Relaxed structures from a DFT study of a Si dangling bond (backed by two C and one N) near the interface of nitrided SiO2 on 4H-SiC(11-20)

They can include metastable forms and reference structures, such as a clean host or a free molecule. Learned potentials proposed many of the starting structures, and made any amorphous part.

A reaction's end (C68H4N12O60Si107), relaxed in r2SCAN:
251
Lattice="10.6618 0 0 0 10.0772 0 0.2082 1.0451 27.3764" pbc="T T T"
Si 2.633 0.173 0.597
C 2.722 2.133 0.56
Si 0.947 2.883 0.635
Si 8.015 0.403 0.725
Si 9.949 5.388 0.681
Si 6.195 7.818 0.71
C 6.302 9.692 0.699
Si 6.266 2.856 0.78
Si 4.586 5.289 0.775
Si 0.933 7.844 0.77
N 1.003 9.608 0.85
N 7.852 2.154 0.907
N 0.874 4.646 0.851
N 6.21 4.608 0.895
N 4.621 7.04 0.905
N 10.008 7.139 0.897
C 0.04 2.13 2.133
C 8.933 4.67 2.123
C 3.617 9.662 2.126
Si 0.074 0.241 2.17
Si 5.374 0.266 2.198
C 5.346 2.149 2.243
Si 3.581 2.747 2.2
Si 8.91 2.78 2.174
C 3.581 4.644 2.217
Si 1.818 5.275 2.202
Si 7.163 5.287 2.195
C 1.872 7.156 2.219
C 7.203 7.174 2.15
Si 3.644 7.755 2.206
Si 8.978 7.802 2.179
C 8.961 9.703 2.155
Si 2.718 0.221 3.709
Si 8.068 0.251 3.733
C 2.693 2.121 3.726
C 8.063 2.154 3.749
Si 0.917 2.755 3.723
C 0.933 4.647 3.747
Si 9.82 5.285 3.725
C 9.829 7.187 3.747
Si 6.297 7.801 3.731
C 0.937 9.689 3.739
C 6.285 9.694 3.726
Si 6.27 2.77 3.761
C 6.284 4.663 3.757
Si 4.493 5.277 3.76
C 4.516 7.178 3.764
Si 0.956 7.796 3.753
Si 0.059 0.242 5.282
Si 5.393 0.242 5.271
C 0.05 2.136 5.278
C 5.381 2.137 5.287
Si 3.599 2.753 5.274
Si 8.938 2.764 5.289
C 3.603 4.643 5.288
C 8.938 4.654 5.272
Si 1.825 5.275 5.284
Si 7.163 5.286 5.288
C 1.84 7.173 5.287
C 7.174 7.18 5.274
Si 3.619 7.799 5.289
Si 8.948 7.803 5.283
C 3.613 9.688 5.263
C 8.944 9.691 5.276
C 2.716 2.135 6.82
C 8.049 2.14 6.828
Si 0.94 2.759 6.82
Si 6.271 2.764 6.823
C 0.941 4.647 6.823
C 6.274 4.653 6.825
Si 4.496 5.279 6.824
Si 9.829 5.282 6.816
C 4.503 7.176 6.826
C 9.836 7.177 6.818
Si 0.95 7.798 6.82
Si 6.28 7.802 6.811
C 0.947 9.688 6.826
C 6.277 9.69 6.81
Si 2.722 10.319 6.813
Si 8.055 10.323 6.817
C 7.171 7.177 8.344
Si 5.389 10.323 8.347
C 5.382 2.14 8.356
C 10.715 2.134 8.366
Si 3.606 2.761 8.363
Si 8.937 2.76 8.37
C 8.94 4.649 8.356
C 3.607 4.65 8.36
Si 1.83 5.278 8.358
Si 7.165 5.284 8.358
C 1.839 7.174 8.352
Si 3.615 7.801 8.362
Si 8.947 7.799 8.353
C 3.61 9.691 8.357
C 8.944 9.689 8.356
Si 10.719 10.318 8.37
C 2.714 2.137 9.913
C 8.051 2.139 9.911
Si 0.934 2.754 9.911
Si 6.275 2.765 9.89
C 0.938 4.642 9.897
C 6.275 4.654 9.894
Si 4.502 5.284 9.892
Si 9.822 5.274 9.901
C 4.512 7.181 9.9
C 9.84 7.17 9.884
Si 0.955 7.795 9.887
Si 6.289 7.803 9.881
C 0.948 9.686 9.922
C 6.28 9.691 9.877
Si 2.725 10.318 9.906
Si 8.057 10.324 9.896
C 5.394 2.151 11.423
Si 3.61 2.77 11.447
C 8.924 4.64 11.444
C 3.623 4.661 11.43
Si 1.837 5.273 11.421
Si 7.153 5.286 11.435
C 1.854 7.176 11.408
C 7.178 7.184 11.411
Si 3.634 7.801 11.444
Si 8.966 7.799 11.419
C 8.938 9.691 11.437
Si 5.403 10.328 11.409
C 10.7 2.123 11.466
Si 8.911 2.748 11.49
C 3.613 9.699 11.451
Si 10.713 10.301 11.472
C 9.891 7.167 12.943
C 6.292 9.695 12.946
C 2.683 2.151 13.025
Si 0.926 2.755 12.971
Si 6.273 2.768 12.985
C 0.933 4.635 12.971
C 6.269 4.663 13.012
Si 4.488 5.293 12.991
Si 9.827 5.27 12.969
C 4.553 7.176 13.011
Si 0.994 7.778 12.961
Si 6.319 7.805 12.969
Si 2.71 10.34 12.998
Si 8.065 10.312 13.003
C 8.042 2.123 13.051
C 0.952 9.67 13.072
N 2.011 7.109 14.236
N 5.229 2.143 14.261
N 3.494 4.631 14.305
N 7.318 7.154 14.27
N 9.013 9.572 14.334
N 10.682 2.017 14.408
Si 1.882 5.376 14.408
Si 8.936 7.808 14.42
Si 5.35 10.456 14.368
Si 3.655 2.882 14.459
C 8.982 4.694 14.543
Si 7.244 5.393 14.46
Si 3.589 7.823 14.475
C 3.649 9.69 14.476
Si 10.601 10.252 14.563
Si 8.777 2.724 14.815
H 0.493 2.311 15.269
H 3.143 10.044 15.386
O 6.344 10.089 15.576
O 0.904 5.135 15.714
O 9.663 7.137 15.738
O 6.434 4.955 15.79
Si 9.959 5.514 15.902
O 4.174 7.321 15.905
O 3.1 2.536 15.977
O 0.463 9.89 16.081
O 4.145 4.682 17.114
Si 5.731 5.05 17.219
Si 6.396 10.007 17.158
Si 3.325 3.326 17.404
O 9.534 5.09 17.407
Si 4.633 7.593 17.428
O 5.132 9.116 17.624
O 7.77 9.317 17.588
Si 0.535 9.969 17.724
O 6.403 1.396 17.778
O 5.831 6.561 17.771
O 0.412 1.453 18.09
O 1.892 3.588 18.077
O 6.396 3.994 18.235
O 1.955 9.433 18.275
O 4.211 2.496 18.485
O 3.417 7.328 18.46
O 10.077 9.157 18.575
Si 5.822 2.559 18.7
Si 0.936 2.668 19.006
Si 9.864 5.028 18.983
Si 8.518 9.284 19.011
O 0.433 6.037 19.323
Si 2.746 8.5 19.346
O 10.304 3.534 19.425
O 7.891 8.027 19.806
O 8.612 5.492 19.912
O 8.257 10.595 19.937
O 3.947 9.303 20.063
O 6.29 2.332 20.216
O 1.795 2.157 20.271
O 1.786 7.904 20.507
Si 0.66 6.781 20.747
Si 8.432 6.864 20.776
Si 7.197 1.212 20.956
O 9.902 7.398 21.239
Si 4.558 9.78 21.475
O 6.141 10.152 21.458
Si 2.34 1.832 21.744
O 3.737 1.042 21.827
O 1.04 5.706 21.904
O 7.463 6.629 22.038
O 8.049 1.968 22.111
O 1.171 0.966 22.468
O 4.299 8.591 22.54
O 2.637 3.165 22.622
O 9.684 4.113 22.64
O 7.002 4.221 22.94
Si 8.325 3.278 23.033
Si 0.18 5.151 23.165
Si 6.837 5.797 23.295
O 5.3 6.308 23.555
Si 4.939 7.885 23.841
O 10.175 6.362 23.972
O 6.394 8.534 24.054
Si 1.021 10.837 24.066
Si 2.314 3.388 24.192
O 1.201 4.541 24.251
O 10.133 10.715 24.435
O 1.911 9.582 24.52
O 8.586 2.787 24.562
O 7.685 5.985 24.672
O 1.648 2.053 24.816
O 8.887 8.26 25.047
O 7.559 10.525 25.015
O 3.602 3.742 25.084
Si 9.095 6.66 25.116
O 4.01 8.223 25.137
Si 8.895 1.334 25.191
Si 7.431 8.936 25.196
Si 2.851 9.173 25.769
Si 4.043 3.994 26.616
O 9.535 6.123 26.579
O 6.905 8.399 26.621
O 3.392 10.493 26.611
O 9.171 1.321 26.778
O 5.596 3.476 26.827
H 0.409 3.617 26.778
O 4.112 5.622 26.841
O 1.887 8.369 26.793
H 5.971 11.083 27.185

A reaction's end (C68H4N12O60Si107), relaxed in r2SCAN:
251
Lattice="10.6618 0 0 0 10.0772 0 0.2082 1.0451 27.3764" pbc="T T T"
Si 2.633 0.172 0.596
C 2.722 2.133 0.559
Si 0.947 2.883 0.633
Si 8.015 0.403 0.725
Si 9.949 5.388 0.679
Si 6.196 7.818 0.709
C 6.301 9.692 0.699
Si 6.266 2.856 0.779
Si 4.586 5.288 0.775
Si 0.933 7.844 0.769
N 1.003 9.607 0.849
N 7.852 2.154 0.906
N 0.874 4.646 0.85
N 6.21 4.608 0.895
N 4.621 7.04 0.905
N 10.008 7.139 0.897
C 0.04 2.13 2.13
C 8.932 4.67 2.121
C 3.617 9.662 2.126
Si 0.074 0.241 2.169
Si 5.374 0.266 2.198
C 5.346 2.149 2.243
Si 3.581 2.747 2.2
Si 8.91 2.78 2.173
C 3.581 4.644 2.217
Si 1.817 5.275 2.201
Si 7.163 5.287 2.195
C 1.872 7.156 2.219
C 7.202 7.174 2.151
Si 3.643 7.755 2.206
Si 8.977 7.802 2.179
C 8.96 9.703 2.155
Si 2.718 0.221 3.709
Si 8.068 0.251 3.733
C 2.692 2.121 3.725
C 8.062 2.154 3.748
Si 0.917 2.755 3.72
C 0.933 4.647 3.746
Si 9.82 5.285 3.724
C 9.828 7.187 3.748
Si 6.296 7.801 3.731
C 0.937 9.689 3.739
C 6.284 9.694 3.727
Si 6.269 2.77 3.761
C 6.283 4.663 3.757
Si 4.492 5.277 3.76
C 4.515 7.178 3.765
Si 0.955 7.796 3.753
Si 0.059 0.242 5.281
Si 5.393 0.242 5.271
C 0.049 2.136 5.274
C 5.38 2.137 5.287
Si 3.598 2.753 5.274
Si 8.937 2.764 5.287
C 3.602 4.643 5.289
C 8.937 4.654 5.272
Si 1.824 5.276 5.284
Si 7.162 5.286 5.288
C 1.839 7.173 5.287
C 7.173 7.18 5.275
Si 3.618 7.799 5.289
Si 8.948 7.803 5.284
C 3.612 9.688 5.263
C 8.943 9.691 5.276
C 2.715 2.136 6.819
C 8.047 2.14 6.827
Si 0.939 2.759 6.816
Si 6.269 2.764 6.823
C 0.94 4.648 6.823
C 6.273 4.653 6.826
Si 4.495 5.279 6.825
Si 9.828 5.283 6.816
C 4.502 7.176 6.827
C 9.834 7.177 6.82
Si 0.949 7.799 6.821
Si 6.279 7.802 6.812
C 0.946 9.688 6.826
C 6.276 9.69 6.812
Si 2.721 10.319 6.813
Si 8.053 10.323 6.817
C 7.17 7.178 8.346
Si 5.387 10.323 8.348
C 5.38 2.14 8.355
C 10.713 2.135 8.358
Si 3.603 2.761 8.364
Si 8.936 2.76 8.367
C 8.938 4.649 8.357
C 3.605 4.65 8.361
Si 1.829 5.28 8.359
Si 7.163 5.284 8.359
C 1.838 7.175 8.353
Si 3.614 7.801 8.364
Si 8.946 7.8 8.355
C 3.609 9.691 8.358
C 8.943 9.689 8.358
Si 10.72 10.319 8.37
C 2.712 2.137 9.912
C 8.043 2.138 9.909
Si 0.932 2.756 9.902
Si 6.266 2.765 9.89
C 0.938 4.645 9.896
C 6.273 4.654 9.897
Si 4.498 5.283 9.896
Si 9.823 5.277 9.898
C 4.509 7.18 9.903
C 9.839 7.173 9.888
Si 0.955 7.796 9.891
Si 6.286 7.803 9.884
C 0.947 9.686 9.921
C 6.278 9.691 9.879
Si 2.723 10.318 9.908
Si 8.056 10.321 9.898
C 5.382 2.15 11.422
C 10.704 2.131 11.441
C 8.924 4.643 11.445
C 3.619 4.659 11.434
Si 1.832 5.269 11.428
Si 7.151 5.288 11.436
C 1.849 7.177 11.414
C 7.178 7.185 11.414
Si 3.631 7.801 11.447
Si 8.965 7.801 11.424
C 8.941 9.693 11.441
Si 5.399 10.325 11.412
Si 8.92 2.748 11.461
Si 3.592 2.767 11.455
C 3.611 9.698 11.455
Si 10.718 10.31 11.475
C 2.667 2.146 13.039
C 8.02 2.128 13.04
Si 0.891 2.723 13.01
Si 6.251 2.773 12.98
C 0.931 4.627 12.976
C 6.266 4.663 13.015
Si 4.481 5.292 12.996
Si 9.844 5.285 12.957
C 4.553 7.174 13.014
C 9.888 7.172 12.957
Si 0.996 7.79 12.972
Si 6.319 7.799 12.974
C 6.294 9.694 12.951
Si 2.706 10.339 13.005
Si 8.071 10.3 13.01
C 0.952 9.678 13.077
N 2.014 7.108 14.239
N 10.575 2.006 14.325
N 5.225 2.144 14.257
N 3.492 4.628 14.312
N 7.323 7.14 14.274
N 9.011 9.581 14.348
Si 1.882 5.372 14.41
Si 8.937 7.819 14.436
Si 5.349 10.457 14.371
Si 8.991 2.767 14.538
Si 3.643 2.875 14.469
C 8.997 4.67 14.545
Si 7.24 5.381 14.464
Si 3.59 7.823 14.478
C 3.651 9.688 14.482
Si 10.6 10.33 14.564
H 3.141 10.043 15.388
O 6.351 10.114 15.582
O 0.918 5.155 15.729
O 9.643 7.112 15.748
H 8.411 2.272 15.805
O 6.457 4.93 15.806
Si 9.978 5.5 15.916
O 4.185 7.318 15.904
O 3.143 2.521 15.997
O 0.443 9.896 16.081
O 4.151 4.681 17.129
Si 5.735 5.048 17.229
Si 6.396 10.014 17.163
Si 3.332 3.319 17.415
O 9.535 5.052 17.408
Si 4.637 7.594 17.429
O 5.137 9.117 17.624
O 7.776 9.333 17.588
Si 0.531 9.972 17.715
O 6.413 1.41 17.775
O 5.838 6.563 17.769
O 0.382 1.445 18.121
O 1.897 3.575 18.083
O 6.405 3.997 18.25
O 1.957 9.442 18.267
O 4.219 2.499 18.508
O 3.42 7.335 18.459
O 10.082 9.141 18.571
Si 5.827 2.562 18.715
Si 0.939 2.658 19.012
Si 9.869 5.02 18.988
Si 8.527 9.277 19.011
O 0.43 6.044 19.311
Si 2.744 8.509 19.339
O 10.318 3.536 19.448
O 7.886 8.019 19.795
O 8.614 5.488 19.908
O 8.266 10.585 19.942
O 3.946 9.309 20.061
O 6.303 2.325 20.224
O 1.808 2.146 20.272
O 1.783 7.91 20.498
Si 0.658 6.787 20.738
Si 8.43 6.862 20.77
Si 7.207 1.201 20.963
O 9.898 7.401 21.23
Si 4.561 9.775 21.475
O 6.146 10.143 21.457
Si 2.348 1.828 21.746
O 3.744 1.036 21.839
O 1.036 5.708 21.893
O 7.462 6.625 22.033
O 8.057 1.959 22.119
O 1.175 0.965 22.47
O 4.303 8.582 22.535
O 2.643 3.163 22.62
O 9.686 4.111 22.639
O 7.005 4.216 22.937
Si 8.329 3.275 23.035
Si 0.183 5.153 23.158
Si 6.839 5.793 23.292
O 5.303 6.303 23.555
Si 4.941 7.881 23.84
O 10.177 6.363 23.967
O 6.394 8.531 24.053
Si 1.023 10.839 24.067
Si 2.316 3.39 24.19
O 1.207 4.545 24.242
O 10.135 10.715 24.436
O 1.913 9.585 24.521
O 8.589 2.787 24.565
O 7.689 5.982 24.668
O 1.647 2.058 24.816
O 8.887 8.259 25.045
O 7.561 10.524 25.012
O 3.604 3.743 25.084
Si 9.098 6.659 25.112
O 4.01 8.221 25.134
Si 8.896 1.333 25.191
Si 7.432 8.935 25.195
Si 2.853 9.171 25.769
Si 4.043 3.994 26.615
O 9.538 6.124 26.576
O 6.906 8.399 26.62
O 3.394 10.492 26.612
O 9.171 1.318 26.778
O 5.596 3.476 26.827
H 0.411 3.618 26.776
O 4.112 5.623 26.841
O 1.888 8.368 26.793
H 5.97 11.083 27.185

A reaction's end (C68H4N12O60Si107), relaxed in r2SCAN:
251
Lattice="10.6618 0 0 0 10.0772 0 0.2082 1.0451 27.3764" pbc="T T T"
Si 2.634 0.174 0.597
C 2.723 2.134 0.56
Si 0.948 2.884 0.633
Si 8.015 0.404 0.724
Si 9.949 5.39 0.679
Si 6.196 7.819 0.71
C 6.302 9.693 0.7
Si 6.267 2.857 0.78
N 0.875 4.647 0.849
Si 4.587 5.29 0.776
Si 0.934 7.845 0.77
N 1.004 9.608 0.849
N 7.853 2.155 0.905
N 6.211 4.609 0.895
N 4.622 7.042 0.905
N 10.008 7.14 0.897
C 0.041 2.131 2.13
C 8.933 4.671 2.122
C 3.618 9.662 2.126
Si 0.074 0.242 2.169
Si 5.375 0.267 2.198
C 5.347 2.15 2.242
Si 3.582 2.748 2.2
Si 8.911 2.78 2.173
C 3.582 4.645 2.217
Si 1.818 5.276 2.2
Si 7.164 5.288 2.196
C 1.873 7.157 2.218
C 7.204 7.175 2.151
Si 3.644 7.756 2.207
Si 8.978 7.802 2.179
C 8.961 9.704 2.155
Si 2.719 0.222 3.709
Si 8.069 0.251 3.733
C 2.693 2.121 3.724
C 8.063 2.154 3.747
Si 0.918 2.755 3.72
C 0.934 4.648 3.746
Si 9.821 5.286 3.724
C 9.829 7.187 3.748
Si 6.297 7.802 3.731
C 0.938 9.69 3.739
C 6.285 9.694 3.727
Si 6.271 2.77 3.76
C 6.284 4.664 3.757
Si 4.494 5.277 3.76
C 4.516 7.178 3.764
Si 0.956 7.797 3.753
Si 0.06 0.243 5.281
Si 5.394 0.242 5.271
C 0.05 2.136 5.272
C 5.381 2.137 5.286
Si 3.6 2.754 5.273
Si 8.938 2.764 5.286
C 3.604 4.644 5.288
C 8.938 4.654 5.272
Si 1.826 5.276 5.283
Si 7.163 5.286 5.288
C 1.841 7.173 5.286
C 7.174 7.18 5.275
Si 3.619 7.799 5.289
Si 8.949 7.803 5.284
C 3.613 9.688 5.263
C 8.945 9.691 5.277
C 2.717 2.136 6.818
C 8.048 2.14 6.823
Si 0.94 2.759 6.814
Si 6.27 2.763 6.822
C 0.941 4.648 6.822
C 6.274 4.652 6.825
Si 4.496 5.279 6.824
Si 9.83 5.282 6.816
C 4.503 7.176 6.827
C 9.836 7.177 6.819
Si 0.95 7.799 6.82
Si 6.28 7.801 6.812
C 0.947 9.688 6.826
C 6.277 9.69 6.811
Si 2.722 10.319 6.813
Si 8.054 10.323 6.817
C 7.171 7.176 8.346
Si 5.388 10.323 8.347
C 5.381 2.139 8.353
C 10.715 2.135 8.354
Si 3.605 2.76 8.363
Si 8.937 2.76 8.364
C 3.607 4.65 8.36
C 8.94 4.649 8.356
Si 1.83 5.279 8.358
Si 7.165 5.282 8.359
C 1.839 7.175 8.353
Si 3.615 7.8 8.363
Si 8.947 7.798 8.353
C 3.61 9.69 8.358
C 8.945 9.687 8.36
Si 10.721 10.32 8.369
C 2.712 2.137 9.909
C 8.049 2.139 9.903
Si 0.931 2.756 9.9
Si 6.271 2.762 9.889
C 0.939 4.645 9.894
C 6.274 4.652 9.896
Si 4.499 5.281 9.895
Si 9.824 5.272 9.9
C 4.511 7.179 9.902
C 9.841 7.17 9.885
Si 0.956 7.795 9.889
Si 6.287 7.801 9.882
C 0.946 9.685 9.923
C 6.279 9.689 9.88
Si 2.722 10.319 9.905
Si 8.056 10.327 9.894
C 5.381 2.148 11.419
C 10.705 2.133 11.435
C 8.925 4.643 11.445
C 3.619 4.658 11.432
Si 1.832 5.267 11.428
Si 7.153 5.28 11.437
C 1.851 7.175 11.412
C 7.179 7.18 11.413
Si 3.631 7.797 11.446
Si 8.965 7.792 11.416
C 8.95 9.684 11.448
Si 5.39 10.328 11.405
Si 8.917 2.748 11.478
Si 3.596 2.766 11.452
C 3.606 9.694 11.454
Si 10.724 10.32 11.474
C 9.896 7.175 12.943
C 6.287 9.686 12.947
Si 8.028 10.348 12.931
C 2.673 2.148 13.029
C 8.024 2.126 13.021
Si 0.887 2.728 13.008
Si 6.268 2.764 12.977
C 0.932 4.63 12.973
C 6.267 4.655 13.013
Si 4.484 5.284 12.996
Si 9.834 5.255 12.975
C 4.554 7.169 13.014
Si 1.004 7.782 12.97
Si 6.318 7.789 12.969
Si 2.71 10.344 13.003
C 0.946 9.67 13.082
N 2.014 7.103 14.239
N 10.623 2.006 14.314
N 5.228 2.135 14.255
N 3.493 4.624 14.311
N 7.318 7.127 14.275
Si 1.88 5.364 14.411
Si 8.944 7.718 14.418
N 8.982 9.579 14.403
Si 5.35 10.459 14.37
Si 3.646 2.871 14.466
Si 7.249 5.349 14.468
Si 3.589 7.817 14.478
C 3.654 9.685 14.482
C 8.995 4.67 14.551
Si 10.69 10.39 14.575
Si 8.922 2.663 14.785
H 8.45 9.901 15.225
H 3.148 10.041 15.391
O 6.367 10.088 15.578
O 0.92 5.148 15.73
O 6.432 4.934 15.799
O 9.659 7.107 15.753
Si 9.973 5.474 15.915
O 4.174 7.314 15.908
O 3.15 2.52 15.998
O 0.431 9.894 16.094
O 4.141 4.689 17.131
Si 5.728 5.045 17.226
Si 6.374 10.017 17.172
Si 3.322 3.327 17.414
O 9.534 5.067 17.418
Si 4.628 7.583 17.431
O 5.124 9.11 17.619
O 7.774 9.348 17.574
Si 0.533 9.975 17.732
O 6.366 1.402 17.786
O 5.836 6.561 17.769
O 0.393 1.441 18.144
O 1.883 3.583 18.073
O 6.394 3.998 18.251
O 1.956 9.429 18.268
O 4.199 2.518 18.522
O 3.419 7.326 18.47
O 10.073 9.142 18.568
Si 5.809 2.57 18.722
Si 0.937 2.67 19.018
Si 9.866 5.025 18.994
Si 8.52 9.286 19.007
O 0.427 6.049 19.32
Si 2.744 8.504 19.346
O 10.314 3.542 19.455
O 7.879 8.024 19.785
O 8.61 5.494 19.914
O 8.255 10.593 19.935
O 3.945 9.311 20.062
O 6.294 2.333 20.228
O 1.813 2.171 20.278
O 1.78 7.915 20.507
Si 0.652 6.794 20.744
Si 8.424 6.871 20.768
Si 7.201 1.209 20.962
O 9.891 7.413 21.23
Si 4.559 9.781 21.476
O 6.145 10.147 21.457
Si 2.35 1.839 21.749
O 3.744 1.043 21.837
O 1.032 5.718 21.9
O 7.456 6.638 22.032
O 8.055 1.964 22.116
O 1.177 0.974 22.47
O 4.3 8.587 22.536
O 2.648 3.17 22.627
O 9.688 4.113 22.643
O 7.007 4.224 22.932
Si 8.328 3.28 23.034
Si 0.181 5.156 23.164
Si 6.837 5.8 23.29
O 5.3 6.308 23.554
Si 4.938 7.885 23.84
O 10.174 6.367 23.971
O 6.391 8.536 24.054
Si 1.022 10.845 24.066
Si 2.316 3.395 24.195
O 1.207 4.551 24.247
O 10.132 10.722 24.431
O 1.91 9.59 24.521
O 8.582 2.791 24.565
O 7.686 5.987 24.667
O 1.645 2.062 24.818
O 8.885 8.263 25.046
O 7.558 10.528 25.013
O 3.604 3.746 25.087
Si 9.094 6.663 25.114
O 4.007 8.223 25.134
Si 8.894 1.337 25.19
Si 7.43 8.938 25.195
Si 2.85 9.175 25.768
Si 4.045 3.996 26.617
O 9.534 6.126 26.578
O 6.905 8.401 26.62
O 3.393 10.494 26.611
O 9.171 1.32 26.777
O 5.597 3.477 26.827
H 0.412 3.619 26.776
O 4.113 5.624 26.842
O 1.887 8.371 26.792
H 5.971 11.084 27.185
